Relaxed structures: CdBr2 on antimonene

In the stack, the two sheets are strained by up to about 3% to share a cell.

The stack (Br14Cd7Sb14), relaxed in r2SCAN+rVV10:
35
Lattice="10.657 0 0 5.3285 9.2293 0 0 0 22.5394" pbc="T T F"
Sb 3.806 1.317 6.994
Sb 7.609 2.64 6.993
Sb 11.424 3.961 6.991
Sb 4.567 5.273 6.997
Sb 8.375 6.588 6.993
Sb 12.173 7.912 6.992
Sb 5.328 9.226 6.988
Sb 6.089 0.881 8.646
Sb 9.901 2.201 8.628
Sb 3.047 3.511 8.646
Sb 6.852 4.837 8.649
Sb 10.658 6.154 8.65
Sb 14.453 7.474 8.638
Sb 7.61 8.781 8.638
Br 2.598 0.621 12.411
Br 9.438 1.923 12.423
Br 5.638 3.245 12.398
Br 12.485 4.568 12.401
Br 8.683 5.886 12.398
Br 4.889 7.2 12.411
Br 11.732 8.513 12.401
Cd 0.311 0.169 13.966
Cd 7.16 1.488 13.963
Cd 3.356 2.807 13.961
Cd 10.207 4.127 13.964
Cd 6.401 5.443 13.96
Cd 13.249 6.762 13.962
Cd 9.446 8.079 13.962
Br 4.879 1.048 15.515
Br 11.728 2.369 15.516
Br 7.921 3.688 15.515
Br 4.115 5.004 15.514
Br 10.966 6.323 15.516
Br 7.163 7.643 15.516
Br 14.011 8.958 15.516
